Relaxed structures: Pnma SrHfO3(001) on Pnma LaInO3(100)

1 cell of SrHfO3(001) on 1 of LaInO3(100), with [100] along [001]; the film is strained by +1.0% and −1.0% in the plane and +0.1% along its normal. The learned potential PET-MAD placed the film on the substrate, for up to three pairs of terminations. DFT then relaxed up to 6 Å on each side of the interface, with the rest of the substrate held and the rest of the film rigid, and the same atoms of each slab alone.

The interface (14 Hf, 14 In, 14 La, 84 O and 14 Sr atoms), relaxed in r2SCAN+rVV10:
140
Lattice="5.7234 0 0 0 8.2268 0 0 0 53.76" pbc="T T F"
O 3.78 0.142 6.98
O 3.778 3.973 6.978
O 0.653 2.057 7.572
La 3.011 6.172 7.638
In 5.638 0.11 7.92
In 5.637 4.004 7.92
La 2.931 2.059 8.044
O 5.314 6.168 8.013
O 1.694 4.598 8.986
O 1.693 7.744 8.986
O 4.659 0.428 9.773
O 4.656 3.676 9.769
O 2.215 2.056 10.505
La 0.122 6.171 10.466
In 2.838 0.021 10.805
In 2.838 4.093 10.805
O 3.464 6.17 10.975
La 5.637 2.055 11.181
O 1.121 4.61 12.005
O 1.121 7.731 12.005
O 3.982 0.496 12.618
O 3.982 3.617 12.618
O 0.654 2.057 13.526
La 2.772 6.17 13.479
In 0 0 13.797
In 0 4.113 13.797
La 2.951 2.057 14.115
O 5.069 6.17 14.067
O 1.741 4.61 14.976
O 1.741 7.731 14.976
O 4.603 0.496 15.588
O 4.603 3.617 15.588
La 0.089 6.17 16.449
O 2.208 2.057 16.496
In 2.862 0 16.767
In 2.862 4.113 16.767
O 3.516 6.17 17.037
La 5.634 2.057 17.085
O 1.121 4.61 17.946
O 1.121 7.731 17.946
O 3.982 0.496 18.558
O 3.982 3.617 18.558
La 2.772 6.17 19.419
O 0.654 2.057 19.467
In 0 0 19.737
In 0 4.113 19.737
O 5.069 6.17 20.008
La 2.951 2.057 20.055
O 1.741 4.61 20.916
O 1.741 7.731 20.916
O 4.607 0.493 21.519
O 4.606 3.619 21.519
La 0.09 6.17 22.403
O 2.217 2.056 22.461
In 2.865 4.119 22.689
In 2.865 8.22 22.689
La 5.63 2.056 23.03
O 3.508 6.17 22.977
O 1.144 4.599 23.894
O 1.144 7.739 23.894
O 4.005 0.491 24.448
O 4.003 3.622 24.449
La 2.784 6.168 25.361
O 0.592 2.056 25.463
In 5.71 4.145 25.673
In 5.71 8.193 25.673
La 2.93 2.055 25.886
O 5.073 6.169 25.882
O 1.747 4.523 26.86
O 1.748 7.815 26.859
O 4.471 0.383 27.371
O 4.471 3.728 27.371
O 2.439 2.055 28.356
Sr 0.041 6.168 28.428
Hf 2.862 4.121 28.569
Hf 2.862 8.215 28.569
Sr 5.664 2.055 28.758
O 3.173 6.168 28.805
O 1.191 4.14 29.794
O 1.191 8.197 29.794
O 4.034 0.347 30.235
O 4.034 3.762 30.235
O 5.467 6.168 31.098
Sr 2.695 2.054 31.449
Hf 5.666 4.152 31.444
Sr 2.911 6.169 31.421
Hf 5.666 8.184 31.444
O 0.123 2.055 31.71
O 1.561 4.416 32.714
O 1.561 7.921 32.714
O 4.43 4.412 33.079
O 4.429 7.925 33.079
O 2.887 2.055 33.947
Hf 2.814 4.111 34.336
Sr 0.087 6.168 34.305
Hf 2.813 8.225 34.337
Sr 5.54 2.055 34.367
O 2.74 6.168 34.725
O 1.197 0.299 35.594
O 1.197 3.81 35.594
O 4.059 0.299 35.962
O 4.059 3.81 35.963
O 5.601 6.168 36.831
Sr 2.678 2.055 37.189
Hf 5.675 4.111 37.22
Hf 5.675 8.225 37.22
Sr 2.949 6.168 37.251
O 0.026 2.055 37.609
O 1.568 4.413 38.477
O 1.568 7.923 38.478
O 4.43 4.412 38.847
O 4.429 7.925 38.846
O 2.887 2.055 39.714
Sr 5.54 2.055 40.135
Hf 2.814 4.111 40.103
Sr 0.087 6.168 40.072
Hf 2.813 8.225 40.104
O 2.74 6.168 40.492
O 1.197 0.299 41.361
O 1.197 3.81 41.361
O 4.059 0.299 41.73
O 4.059 3.81 41.73
O 5.587 6.169 42.641
Hf 5.646 0.009 43.016
Sr 2.679 2.056 42.962
Hf 5.646 4.102 43.015
Sr 2.971 6.169 42.974
O 0.086 2.056 43.376
O 1.712 4.336 44.086
O 1.711 7.999 44.087
O 4.481 4.29 44.676
O 4.479 8.049 44.675
O 2.977 2.057 45.817
Hf 2.597 4.156 45.816
Hf 2.596 8.184 45.816
Sr 5.553 2.059 45.917
Sr 5.571 6.172 46.065
O 3.002 6.171 46.212
O 0.93 0.048 46.782
O 0.93 4.067 46.782

The strained slab of Pnma SrHfO3(001) alone (14 Hf, 42 O and 14 Sr atoms), relaxed in r2SCAN+rVV10:
70
Lattice="5.7234 0 0 0 8.2268 0 0 0 33.6" pbc="T T F"
O 4.664 4.16 7.235
O 4.664 8.176 7.235
O 2.615 2.055 7.817
Sr 0.043 2.055 7.923
Sr 0.059 6.168 8.105
Hf 3.01 0.039 8.215
Hf 3.01 4.07 8.215
O 2.647 6.168 8.225
O 1.13 0.175 9.334
O 1.13 3.933 9.334
O 3.9 0.222 9.937
O 3.9 3.887 9.937
O 5.535 6.168 10.641
Hf 5.691 4.119 11.006
Hf 5.691 8.216 11.006
Sr 2.637 2.054 11.052
Sr 2.939 6.168 11.069
O 0.024 2.054 11.373
O 1.556 4.401 12.283
O 1.555 7.934 12.284
O 4.43 4.411 12.661
O 4.429 7.924 12.66
O 2.887 2.054 13.528
Sr 5.54 2.054 13.949
Hf 2.813 4.11 13.917
Sr 0.087 6.167 13.886
Hf 2.813 8.224 13.918
O 2.74 6.167 14.306
O 1.197 0.298 15.175
O 1.197 3.81 15.175
O 4.058 0.298 15.544
O 4.059 3.81 15.544
O 5.601 6.167 16.412
Sr 2.678 2.054 16.77
Hf 5.675 4.11 16.801
Sr 2.949 6.167 16.832
Hf 5.675 8.224 16.801
O 0.025 2.054 17.19
O 1.568 4.412 18.058
O 1.568 7.922 18.059
O 4.43 4.411 18.428
O 4.429 7.924 18.427
O 2.887 2.054 19.295
Sr 5.54 2.054 19.716
Hf 2.813 4.11 19.684
Sr 0.087 6.167 19.653
Hf 2.813 8.224 19.685
O 2.74 6.167 20.074
O 1.197 0.298 20.942
O 1.197 3.81 20.942
O 4.058 0.298 21.311
O 4.059 3.81 21.311
O 5.587 6.169 22.222
Sr 2.679 2.055 22.543
Hf 5.646 0.008 22.597
Hf 5.646 4.101 22.597
Sr 2.971 6.168 22.555
O 0.085 2.055 22.957
O 1.712 4.335 23.667
O 1.711 7.998 23.668
O 4.48 4.289 24.257
O 4.478 8.048 24.256
O 2.977 2.057 25.398
Hf 2.596 4.155 25.397
Hf 2.596 8.183 25.398
Sr 5.552 2.058 25.498
Sr 5.571 6.171 25.646
O 3.002 6.17 25.794
O 0.93 0.048 26.364
O 0.929 4.066 26.363

The interface (14 Hf, 14 In, 14 La, 84 O and 14 Sr atoms), relaxed in r2SCAN+rVV10:
140
Lattice="5.7234 0 0 0 8.2268 0 0 0 53.76" pbc="T T F"
O 3.78 0.142 6.91
O 3.778 3.973 6.908
O 0.653 2.057 7.502
La 3.011 6.172 7.569
In 5.638 0.11 7.851
In 5.637 4.004 7.85
O 5.314 6.168 7.943
La 2.931 2.059 7.974
O 1.694 4.598 8.916
O 1.693 7.744 8.917
O 4.659 0.428 9.704
O 4.656 3.676 9.7
O 2.215 2.056 10.436
La 0.122 6.171 10.396
In 2.838 0.021 10.735
In 2.838 4.093 10.736
O 3.464 6.17 10.906
La 5.637 2.055 11.111
O 1.121 4.61 11.936
O 1.121 7.731 11.936
O 3.982 0.496 12.548
O 3.982 3.617 12.548
La 2.772 6.17 13.409
O 0.654 2.057 13.457
In 0 0 13.727
In 0 4.113 13.727
La 2.951 2.057 14.045
O 5.069 6.17 13.998
O 1.741 4.61 14.906
O 1.741 7.731 14.906
O 4.603 0.496 15.518
O 4.603 3.617 15.518
O 2.208 2.057 16.427
La 0.089 6.17 16.379
In 2.862 0 16.697
In 2.862 4.113 16.697
La 5.634 2.057 17.016
O 3.516 6.17 16.968
O 1.121 4.61 17.877
O 1.121 7.731 17.877
O 3.982 0.496 18.489
O 3.982 3.617 18.489
La 2.772 6.17 19.35
O 0.654 2.057 19.397
In 0 0 19.668
In 0 4.113 19.668
O 5.069 6.17 19.938
La 2.951 2.057 19.986
O 1.741 4.61 20.847
O 1.741 7.731 20.847
O 4.606 0.495 21.449
O 4.606 3.62 21.45
La 0.09 6.17 22.335
O 2.217 2.058 22.392
In 2.866 4.12 22.618
In 2.866 8.222 22.619
O 3.509 6.171 22.908
La 5.631 2.057 22.96
O 1.145 4.601 23.825
O 1.145 7.741 23.825
O 4.005 0.493 24.379
O 4.003 3.625 24.38
La 2.786 6.17 25.292
O 0.593 2.058 25.392
In 5.711 4.147 25.604
In 5.711 8.195 25.603
La 2.93 2.058 25.816
O 5.074 6.172 25.812
O 1.748 4.524 26.789
O 1.749 7.818 26.789
O 4.474 0.384 27.303
O 4.472 3.73 27.302
O 2.441 2.058 28.286
Sr 0.042 6.174 28.36
Hf 2.863 4.124 28.499
Hf 2.863 8.219 28.499
Sr 5.666 2.058 28.688
O 3.174 6.171 28.735
O 1.192 4.143 29.724
O 1.192 8.199 29.724
O 4.034 0.35 30.166
O 4.035 3.766 30.166
O 5.469 6.171 31.029
Sr 2.697 2.058 31.38
Hf 5.668 4.155 31.374
Sr 2.913 6.172 31.351
Hf 5.667 8.188 31.374
O 0.124 2.058 31.641
O 1.563 4.419 32.645
O 1.562 7.925 32.645
O 4.432 4.415 33.01
O 4.431 7.928 33.009
O 2.889 2.058 33.878
Sr 0.089 6.172 34.236
Hf 2.815 0.002 34.267
Sr 5.542 2.058 34.298
Hf 2.816 4.114 34.267
O 2.742 6.172 34.656
O 1.199 0.303 35.525
O 1.199 3.814 35.524
O 4.061 0.303 35.893
O 4.061 3.814 35.894
O 5.603 6.172 36.761
Sr 2.68 2.058 37.119
Hf 5.677 0.002 37.151
Hf 5.677 4.115 37.151
Sr 2.951 6.172 37.182
O 0.028 2.058 37.54
O 1.57 4.416 38.407
O 1.57 7.927 38.408
O 4.432 4.415 38.777
O 4.431 7.928 38.776
O 2.889 2.058 39.645
Hf 2.815 0.002 40.035
Hf 2.816 4.114 40.034
Sr 0.089 6.172 40.003
Sr 5.542 2.058 40.065
O 2.742 6.172 40.423
O 1.199 0.303 41.292
O 1.199 3.814 41.291
O 4.061 0.303 41.66
O 4.061 3.814 41.661
O 5.699 6.181 42.555
Hf 5.639 0.006 42.941
Sr 2.72 2.065 42.935
Hf 5.697 4.111 42.928
Sr 2.864 6.139 42.923
O 5.713 2.063 43.292
O 1.712 8.06 44.016
O 4.159 4.479 44.239
O 1.346 4.29 44.455
O 4.502 8.002 44.647
O 2.889 2.067 45.675
Hf 2.608 8.195 45.749
Sr 5.672 2.045 45.832
Hf 3.108 4.169 45.828
Sr 0.017 6.146 45.927
O 2.755 6.169 46.133
O 0.958 0.08 46.749
O 4.751 4.062 46.854

The strained slab of Pnma SrHfO3(001) alone (14 Hf, 42 O and 14 Sr atoms), relaxed in r2SCAN+rVV10:
70
Lattice="5.7234 0 0 0 8.2268 0 0 0 33.6" pbc="T T F"
O 0.908 4.165 7.123
O 4.652 8.157 7.169
O 2.871 2.069 7.841
Sr 5.612 2.081 8.001
Hf 2.55 4.073 8.134
Sr 5.676 6.187 8.114
Hf 3.015 0.033 8.18
O 2.758 6.171 8.265
O 1.122 0.228 9.272
O 4.353 3.96 9.434
O 1.561 3.831 9.773
O 3.923 0.162 9.901
O 5.651 6.178 10.65
Sr 2.768 2.051 11.017
Hf 5.67 4.126 11.015
Sr 2.895 6.153 11.007
Hf 5.708 8.223 10.991
O 5.652 2.06 11.351
O 1.59 7.982 12.23
O 1.512 4.454 12.361
O 4.433 4.417 12.636
O 4.432 7.929 12.635
O 2.889 2.06 13.503
Hf 2.816 0.003 13.893
Sr 5.543 2.06 13.924
Hf 2.816 4.116 13.893
Sr 0.09 6.173 13.861
O 2.743 6.173 14.282
O 1.2 0.304 15.15
O 1.2 3.815 15.15
O 4.061 0.304 15.519
O 4.062 3.815 15.519
O 5.604 6.173 16.387
Sr 2.681 2.06 16.745
Hf 5.678 0.003 16.776
Hf 5.678 4.116 16.777
Sr 2.951 6.173 16.808
O 0.028 2.06 17.166
O 1.571 4.418 18.033
O 1.571 7.928 18.034
O 4.433 4.417 18.403
O 4.432 7.929 18.402
O 2.889 2.06 19.27
Sr 0.09 6.173 19.629
Hf 2.816 0.003 19.66
Sr 5.543 2.06 19.691
Hf 2.816 4.116 19.66
O 2.743 6.173 20.049
O 1.2 0.304 20.917
O 1.2 3.815 20.917
O 4.061 0.304 21.286
O 4.062 3.815 21.286
O 5.7 6.183 22.18
Sr 2.865 6.141 22.549
Hf 5.64 0.007 22.566
Sr 2.721 2.067 22.56
Hf 5.698 4.112 22.554
O 5.714 2.064 22.918
O 1.713 8.062 23.642
O 4.16 4.481 23.865
O 1.346 4.291 24.081
O 4.502 8.003 24.273
O 2.889 2.068 25.301
Hf 2.609 8.197 25.375
Sr 5.673 2.047 25.458
Hf 3.109 4.17 25.454
Sr 0.018 6.147 25.552
O 2.756 6.17 25.759
O 0.959 0.081 26.375
O 4.751 4.063 26.48
